Relaxed structures: I4/mmm La2O2Te(102) on F-43m GaAs(100)

2 cells of La2O2Te(102) on 8 of GaAs(100), with [010] along [01-1]; the film is strained by +3.5% and −2.9% in the plane and −0.3% along its normal. The learned potential PET-MAD placed the film on the substrate, for up to three pairs of terminations. DFT then relaxed up to 6 Å on each side of the interface, with the rest of the substrate held and the rest of the film rigid, and the same atoms of each slab alone.

The interface (64 As, 64 Ga, 44 La, 44 O and 22 Te atoms), relaxed in r2SCAN+rVV10:
238
Lattice="0 7.9899 0 -15.9798 0 0 0 0 56" pbc="T T F"
Ga -7.989 -0.001 7.603
Ga 0.001 -0.001 7.603
Ga -11.984 3.994 7.603
Ga -3.994 3.994 7.603
As -11.988 1.708 7.697
As -3.998 1.708 7.697
As -7.996 2.286 7.698
As -0.006 2.286 7.698
As -7.993 5.703 7.697
As -0.003 5.703 7.697
As -11.991 6.281 7.698
As -4.001 6.281 7.698
Ga -13.986 1.995 9.205
Ga -9.992 1.996 9.204
Ga -5.996 1.995 9.205
Ga -2.002 1.996 9.204
Ga -13.987 5.991 9.204
Ga -9.991 5.99 9.205
Ga -5.997 5.991 9.204
Ga -2.001 5.99 9.205
As -13.981 3.991 10.651
As -9.99 3.992 10.653
As -5.991 3.991 10.651
As -2 3.992 10.653
As -13.985 7.987 10.653
As -9.986 7.986 10.651
As -5.995 7.987 10.653
As -1.996 7.986 10.651
Ga -11.985 0 12.06
Ga -7.99 0 12.06
Ga -3.995 0 12.06
Ga 0 0 12.06
Ga -11.985 3.995 12.06
Ga -7.99 3.995 12.06
Ga -3.995 3.995 12.06
Ga 0 3.995 12.06
As -11.985 1.998 13.472
As -7.99 1.998 13.472
As -3.995 1.998 13.472
As 0 1.998 13.472
As -11.985 5.992 13.472
As -7.99 5.992 13.472
As -3.995 5.992 13.472
As 0 5.992 13.472
Ga -13.982 1.998 14.885
Ga -9.987 1.998 14.885
Ga -5.992 1.998 14.885
Ga -1.998 1.998 14.885
Ga -13.982 5.992 14.885
Ga -9.987 5.992 14.885
Ga -5.992 5.992 14.885
Ga -1.998 5.992 14.885
As -13.982 0 16.297
As -9.987 0 16.297
As -5.992 0 16.297
As -1.998 0 16.297
As -13.982 3.995 16.297
As -9.987 3.995 16.297
As -5.992 3.995 16.297
As -1.998 3.995 16.297
Ga -11.985 0 17.71
Ga -7.99 0 17.71
Ga -3.995 0 17.71
Ga 0 0 17.71
Ga -11.985 3.995 17.71
Ga -7.99 3.995 17.71
Ga -3.995 3.995 17.71
Ga 0 3.995 17.71
As -11.985 1.998 19.122
As -7.99 1.998 19.122
As -3.995 1.998 19.122
As 0 1.998 19.122
As -11.985 5.992 19.122
As -7.99 5.992 19.122
As -3.995 5.992 19.122
As 0 5.992 19.122
Ga -13.982 1.998 20.535
Ga -9.987 1.998 20.535
Ga -5.992 1.998 20.535
Ga -1.998 1.998 20.535
Ga -13.982 5.992 20.535
Ga -9.987 5.992 20.535
Ga -5.992 5.992 20.535
Ga -1.998 5.992 20.535
As -13.982 0 21.947
As -9.987 0 21.947
As -5.992 0 21.947
As -1.998 0 21.947
As -13.982 3.995 21.947
As -9.987 3.995 21.947
As -5.992 3.995 21.947
As -1.998 3.995 21.947
Ga -15.972 0.012 23.346
Ga -4.006 3.987 23.334
Ga -3.999 7.984 23.323
Ga -11.966 0.02 23.373
Ga -8 0.011 23.391
Ga -11.97 4.021 23.387
Ga -8.007 3.997 23.367
Ga 0 3.998 23.35
As -4.034 1.982 24.718
As -15.95 6.005 24.74
As -4.045 5.991 24.713
As -15.925 2.004 24.753
As -11.922 2.018 24.797
As -8.021 2.024 24.813
As -11.948 6.03 24.805
As -8.038 5.983 24.794
Ga -2.007 1.907 26.036
Ga -2.022 5.99 26.04
Ga -13.913 2.016 26.2
Ga -5.991 1.972 26.196
Ga -6.016 6.034 26.174
Ga -13.966 6.088 26.192
Ga -9.986 1.965 26.333
Ga -9.994 6.046 26.32
As -2.103 3.94 27.464
As -6.529 0.009 27.639
As -13.595 4.092 27.619
As -2.03 7.938 27.557
As -14.312 0.084 27.668
As -5.583 4.023 27.67
As -9.811 0.005 27.872
As -10.156 4.012 27.883
Ga -7.848 4.032 27.961
Ga -15.834 3.96 28.211
Ga -4.351 7.888 28.342
Ga -12.097 7.922 28.488
La -2.676 5.733 30.046
La -2.6 1.877 30.058
O -3.916 7.796 30.2
O -12.108 7.745 30.383
O -3.62 3.78 30.619
O -12.196 3.715 30.849
Te -15.944 3.747 30.863
Te -0.074 7.722 30.922
La -13.121 5.706 31.268
La -13.146 1.755 31.354
La -9.959 3.746 31.692
La -9.808 7.75 31.681
O -10.985 5.81 32.249
O -10.982 1.683 32.276
O -3.036 1.706 32.318
Te -7.107 1.781 32.306
Te -7.111 5.746 32.311
O -3.056 5.848 32.322
La -4.146 3.774 32.871
La -4.194 7.779 32.879
La -0.928 1.732 33.496
La -0.934 5.792 33.491
O -9.933 3.759 34.027
O -9.869 7.75 34.032
Te -13.884 3.764 34.088
O -2.002 3.764 34.074
Te -13.802 7.749 34.098
O -2.035 7.763 34.139
La -10.915 1.744 34.749
La -10.916 5.772 34.738
La -7.733 3.763 35.132
La -7.717 7.756 35.141
O -8.818 1.766 35.834
Te -4.809 1.767 35.822
O -0.792 1.763 35.814
O -8.818 5.761 35.834
Te -4.809 5.762 35.822
O -0.792 5.758 35.814
La -1.839 3.761 36.485
La -1.839 7.756 36.485
La -14.626 1.774 36.894
La -14.626 5.769 36.894
O -7.648 3.76 37.55
O -7.648 7.755 37.55
O -15.675 3.764 37.57
Te -11.665 3.765 37.558
O -15.675 7.759 37.57
Te -11.665 7.76 37.558
La -8.695 1.764 38.22
La -8.695 5.758 38.22
La -5.503 3.772 38.63
La -5.503 7.767 38.63
O -14.505 1.763 39.285
O -6.551 1.766 39.306
Te -2.542 1.767 39.294
O -14.505 5.758 39.285
O -6.551 5.761 39.306
Te -2.542 5.762 39.294
La -15.552 3.761 39.956
La -15.552 7.756 39.956
La -12.359 1.774 40.365
La -12.359 5.769 40.365
O -13.408 3.764 41.042
Te -9.398 3.765 41.029
O -5.381 3.76 41.021
O -13.408 7.759 41.042
Te -9.398 7.76 41.029
O -5.381 7.755 41.021
La -6.428 1.764 41.692
La -6.428 5.758 41.692
La -3.236 3.772 42.101
La -3.236 7.767 42.101
O -12.238 1.763 42.757
O -4.284 1.766 42.777
Te -0.275 1.767 42.765
O -12.238 5.758 42.757
O -4.284 5.761 42.777
Te -0.275 5.762 42.765
La -13.332 3.765 43.432
La -13.332 7.76 43.432
La -10.112 1.765 43.755
La -10.112 5.76 43.755
O -11.139 3.763 44.464
Te -7.165 3.759 44.5
O -3.122 3.765 44.488
O -11.139 7.758 44.464
Te -7.165 7.754 44.5
O -3.122 7.76 44.488
La -4.239 1.772 45.114
La -4.239 5.766 45.114
La -0.968 3.767 45.667
La -0.968 7.762 45.667
Te -13.981 1.768 46.223
O -10.068 1.764 46.169
O -2.076 1.768 46.222
Te -13.981 5.763 46.223
O -10.068 5.759 46.169
O -2.076 5.763 46.222
La -11.127 3.766 46.759
La -11.127 7.761 46.759
La -7.979 1.771 47.278
La -7.979 5.766 47.278
O -8.984 3.763 47.844
O -8.984 7.758 47.844
Te -5.014 3.77 47.952
Te -5.014 7.765 47.952
O -1.329 3.764 48.077
O -1.329 7.759 48.077
La -2.339 1.773 48.445
La -2.339 5.768 48.445

The strained slab of I4/mmm La2O2Te(102) alone (44 La, 44 O and 22 Te atoms), relaxed in r2SCAN+rVV10:
110
Lattice="0 7.9899 0 -15.9798 0 0 0 0 32" pbc="T T F"
La -2.765 1.785 6.826
La -2.765 5.779 6.826
O -3.769 3.781 7.184
O -3.77 7.777 7.186
Te -0.092 3.782 7.339
Te -0.091 7.777 7.338
O -12.105 3.781 7.412
O -12.106 7.776 7.412
La -13.126 1.787 7.992
La -13.126 5.782 7.992
La -9.98 3.782 8.533
La -9.98 7.777 8.533
Te -7.159 1.784 9.042
Te -7.159 5.779 9.042
O -11.041 1.785 9.111
O -3.047 1.784 9.05
O -11.041 5.779 9.111
O -3.047 5.778 9.05
La -4.165 3.781 9.592
La -4.166 7.776 9.589
La -0.896 1.782 10.164
La -0.895 5.778 10.164
Te -13.917 3.782 10.788
O -9.962 3.782 10.832
O -2.001 3.78 10.795
Te -13.917 7.777 10.788
O -9.962 7.777 10.832
O -2 7.775 10.795
La -10.984 1.784 11.531
La -10.984 5.779 11.531
La -7.756 3.781 11.851
La -7.755 7.776 11.851
O -8.847 1.784 12.541
Te -4.837 1.785 12.529
O -0.821 1.781 12.521
O -8.847 5.779 12.541
Te -4.837 5.78 12.529
O -0.821 5.776 12.521
La -1.867 3.779 13.191
La -1.867 7.774 13.191
La -14.655 1.792 13.601
La -14.655 5.787 13.601
O -15.703 3.782 14.277
Te -11.694 3.783 14.265
O -7.677 3.778 14.257
O -15.703 7.777 14.277
Te -11.694 7.778 14.265
O -7.677 7.773 14.257
La -8.724 1.782 14.927
La -8.724 5.776 14.927
La -5.531 3.79 15.337
La -5.531 7.785 15.337
O -14.533 1.781 15.992
O -6.58 1.784 16.013
Te -2.57 1.785 16.001
O -14.533 5.776 15.992
O -6.58 5.779 16.013
Te -2.57 5.78 16.001
La -15.58 3.779 16.663
La -15.58 7.774 16.663
La -12.388 1.792 17.073
La -12.388 5.787 17.073
O -13.436 3.782 17.748
Te -9.427 3.783 17.736
O -5.41 3.778 17.728
O -13.436 7.777 17.748
Te -9.427 7.778 17.736
O -5.41 7.773 17.728
La -6.457 1.782 18.399
La -6.457 5.776 18.399
La -3.264 3.79 18.808
La -3.264 7.785 18.808
O -12.267 1.781 19.464
O -4.313 1.784 19.484
Te -0.303 1.785 19.472
O -12.267 5.776 19.464
O -4.313 5.779 19.484
Te -0.303 5.78 19.472
La -13.36 3.783 20.139
La -13.36 7.778 20.139
La -10.141 1.783 20.462
La -10.141 5.778 20.462
O -11.168 3.781 21.171
Te -7.194 3.777 21.207
O -3.15 3.783 21.195
O -11.168 7.776 21.171
Te -7.194 7.772 21.207
O -3.15 7.778 21.195
La -4.268 1.79 21.821
La -4.268 5.785 21.821
La -0.997 3.785 22.374
La -0.997 7.78 22.374
Te -14.01 1.786 22.93
O -10.096 1.782 22.876
O -2.105 1.786 22.929
Te -14.01 5.781 22.93
O -10.096 5.777 22.876
O -2.105 5.781 22.929
La -11.156 3.784 23.466
La -11.156 7.779 23.466
La -8.008 1.789 23.985
La -8.008 5.784 23.985
O -9.013 3.781 24.551
O -9.013 7.776 24.551
Te -5.043 3.788 24.659
Te -5.043 7.783 24.659
O -1.358 3.782 24.784
O -1.358 7.777 24.784
La -2.367 1.791 25.152
La -2.367 5.786 25.152

The interface (64 As, 64 Ga, 44 La, 44 O and 22 Te atoms), relaxed in r2SCAN+rVV10:
238
Lattice="0 7.9899 0 -15.9798 0 0 0 0 56" pbc="T T F"
As -11.982 1.977 6.515
As -3.992 1.977 6.515
As -15.977 5.972 6.515
As -7.987 5.972 6.515
Ga -13.483 1.994 8.3
Ga -10.49 1.994 8.307
Ga -5.493 1.994 8.3
Ga -2.501 1.994 8.307
Ga -14.485 5.989 8.307
Ga -9.488 5.989 8.3
Ga -6.496 5.989 8.307
Ga -1.498 5.989 8.3
As -13.981 3.991 9.628
As -9.988 3.994 9.627
As -5.991 3.991 9.628
As -1.998 3.994 9.627
As -13.983 7.989 9.627
As -9.986 7.986 9.628
As -5.993 7.989 9.627
As -1.997 7.986 9.628
Ga -7.99 0.022 11.06
Ga 0 0.022 11.06
Ga -11.985 4.017 11.06
Ga -7.991 3.974 11.059
Ga -3.995 4.017 11.06
Ga -0.001 3.974 11.059
Ga -11.986 7.969 11.059
Ga -3.996 7.969 11.059
As -11.985 1.998 12.475
As -7.99 1.998 12.475
As -3.995 1.998 12.475
As 0 1.998 12.475
As -11.985 5.992 12.475
As -7.99 5.992 12.475
As -3.995 5.992 12.475
As 0 5.992 12.475
Ga -13.982 1.998 13.887
Ga -9.987 1.998 13.887
Ga -5.992 1.998 13.887
Ga -1.998 1.998 13.887
Ga -13.982 5.992 13.887
Ga -9.987 5.992 13.887
Ga -5.992 5.992 13.887
Ga -1.998 5.992 13.887
As -13.982 0 15.3
As -9.987 0 15.3
As -5.992 0 15.3
As -1.998 0 15.3
As -13.982 3.995 15.3
As -9.987 3.995 15.3
As -5.992 3.995 15.3
As -1.998 3.995 15.3
Ga -11.985 0 16.712
Ga -7.99 0 16.712
Ga -3.995 0 16.712
Ga 0 0 16.712
Ga -11.985 3.995 16.712
Ga -7.99 3.995 16.712
Ga -3.995 3.995 16.712
Ga 0 3.995 16.712
As -11.985 1.998 18.124
As -7.99 1.998 18.124
As -3.995 1.998 18.124
As 0 1.998 18.124
As -11.985 5.992 18.124
As -7.99 5.992 18.124
As -3.995 5.992 18.124
As 0 5.992 18.124
Ga -13.982 1.998 19.537
Ga -9.987 1.998 19.537
Ga -5.992 1.998 19.537
Ga -1.998 1.998 19.537
Ga -13.982 5.992 19.537
Ga -9.987 5.992 19.537
Ga -5.992 5.992 19.537
Ga -1.998 5.992 19.537
As -13.982 0 20.949
As -9.987 0 20.949
As -5.992 0 20.949
As -1.998 0 20.949
As -13.982 3.995 20.949
As -9.987 3.995 20.949
As -5.992 3.995 20.949
As -1.998 3.995 20.949
Ga -11.985 0 22.362
Ga -7.99 0 22.362
Ga -3.995 0 22.362
Ga 0 0 22.362
Ga -11.985 3.995 22.362
Ga -7.99 3.995 22.362
Ga -3.995 3.995 22.362
Ga 0 3.995 22.362
As 0 1.992 23.713
As -11.93 1.988 23.778
As -7.992 1.988 23.815
As -4.04 1.988 23.78
As -11.989 6.007 23.779
As -7.973 6.006 23.784
As -3.959 5.999 23.795
As -0.009 5.987 23.757
Ga -13.976 1.982 25.079
Ga -1.995 1.963 25.09
Ga -14.019 5.972 25.168
Ga -5.959 6.024 25.207
Ga -1.944 5.97 25.23
Ga -9.987 6.064 25.199
Ga -9.975 1.971 25.286
Ga -6.004 1.981 25.27
As -14.027 0.027 26.52
As -14.022 3.926 26.535
As -1.943 0.046 26.598
As -1.933 3.882 26.577
As -6.05 4.021 26.63
As -9.933 4.052 26.587
As -6.064 7.975 26.747
As -9.86 7.986 26.801
Ga -3.977 4.423 27.76
Ga -11.997 4.467 27.753
Ga -12.026 7.492 27.766
Ga -3.966 7.512 27.84
Ga -15.938 0.477 27.997
Ga -15.94 3.435 27.992
Ga -8.004 4.686 28.075
Ga -7.88 7.125 28.331
As -12.889 5.974 29.334
As -3.228 5.926 29.384
As -8.545 3.014 29.631
As -15.496 1.949 29.813
Te -7.647 7.544 30.941
La -10.765 1.395 31.111
La -10.377 5.357 31.157
O -11.41 3.438 31.746
O -3.393 3.432 31.765
O -11.336 7.354 31.781
Te -7.264 3.466 31.867
O -3.409 7.534 31.851
La -4.363 5.468 32.244
La -4.388 1.496 32.356
La -1.239 3.445 32.769
La -1.251 7.478 32.805
Te -14.406 1.433 33.447
O -10.42 1.43 33.406
Te -14.464 5.438 33.428
O -2.304 5.456 33.382
O -2.304 1.483 33.455
O -10.364 5.397 33.479
La -11.547 3.429 34.053
La -11.533 7.39 34.053
La -8.312 1.444 34.505
La -8.276 5.418 34.543
Te -5.391 7.448 34.994
Te -5.284 3.465 35.11
O -1.271 3.454 35.149
O -1.288 7.447 35.149
O -9.319 3.42 35.191
O -9.31 7.429 35.159
La -2.298 1.464 35.836
La -2.295 5.441 35.801
La -15.09 3.445 36.205
La -15.091 7.434 36.209
Te -12.168 1.444 36.892
O -8.152 1.439 36.883
O -0.198 1.443 36.904
Te -12.168 5.439 36.892
O -8.152 5.434 36.883
O -0.198 5.438 36.904
La -9.198 3.438 37.554
La -9.198 7.433 37.554
La -6.006 1.451 37.963
La -6.006 5.446 37.963
O -15.008 3.437 38.619
O -7.054 3.44 38.639
Te -3.045 3.442 38.627
O -15.008 7.432 38.619
O -7.054 7.435 38.639
Te -3.045 7.436 38.627
La -0.075 1.44 39.289
La -0.075 5.435 39.289
La -12.862 3.448 39.699
La -12.862 7.443 39.699
O -13.911 1.443 40.375
Te -9.901 1.444 40.363
O -5.885 1.439 40.355
O -13.911 5.438 40.375
Te -9.901 5.439 40.363
O -5.885 5.434 40.355
La -6.932 3.438 41.025
La -6.932 7.433 41.025
La -3.739 1.451 41.435
La -3.739 5.446 41.435
O -12.741 3.437 42.09
O -4.787 3.44 42.111
Te -0.778 3.442 42.099
O -12.741 7.432 42.09
O -4.787 7.435 42.111
Te -0.778 7.436 42.099
La -13.788 1.44 42.761
La -13.788 5.435 42.761
La -10.595 3.448 43.17
La -10.595 7.443 43.17
O -11.644 1.443 43.846
Te -7.634 1.444 43.834
O -3.618 1.439 43.826
O -11.644 5.438 43.846
Te -7.634 5.439 43.834
O -3.618 5.434 43.826
La -4.711 3.442 44.501
La -4.711 7.437 44.501
La -1.492 1.442 44.824
La -1.492 5.437 44.824
O -2.519 3.44 45.533
O -2.519 7.435 45.533
Te -14.525 3.435 45.569
O -10.481 3.442 45.557
Te -14.525 7.43 45.569
O -10.481 7.437 45.557
La -11.599 1.448 46.183
La -11.599 5.443 46.183
La -8.328 3.444 46.736
La -8.328 7.439 46.736
O -1.447 1.441 47.239
O -1.447 5.436 47.239
O -9.436 1.445 47.292
Te -5.361 1.445 47.292
O -9.436 5.44 47.292
Te -5.361 5.44 47.292
La -2.507 3.443 47.828
La -2.507 7.438 47.828
La -15.339 1.447 48.347
La -15.339 5.442 48.347
O -0.364 3.44 48.914
O -0.364 7.435 48.914
Te -12.374 3.447 49.021
Te -12.374 7.442 49.021
O -8.689 3.441 49.146
O -8.689 7.436 49.146
La -9.698 1.45 49.514
La -9.698 5.445 49.514
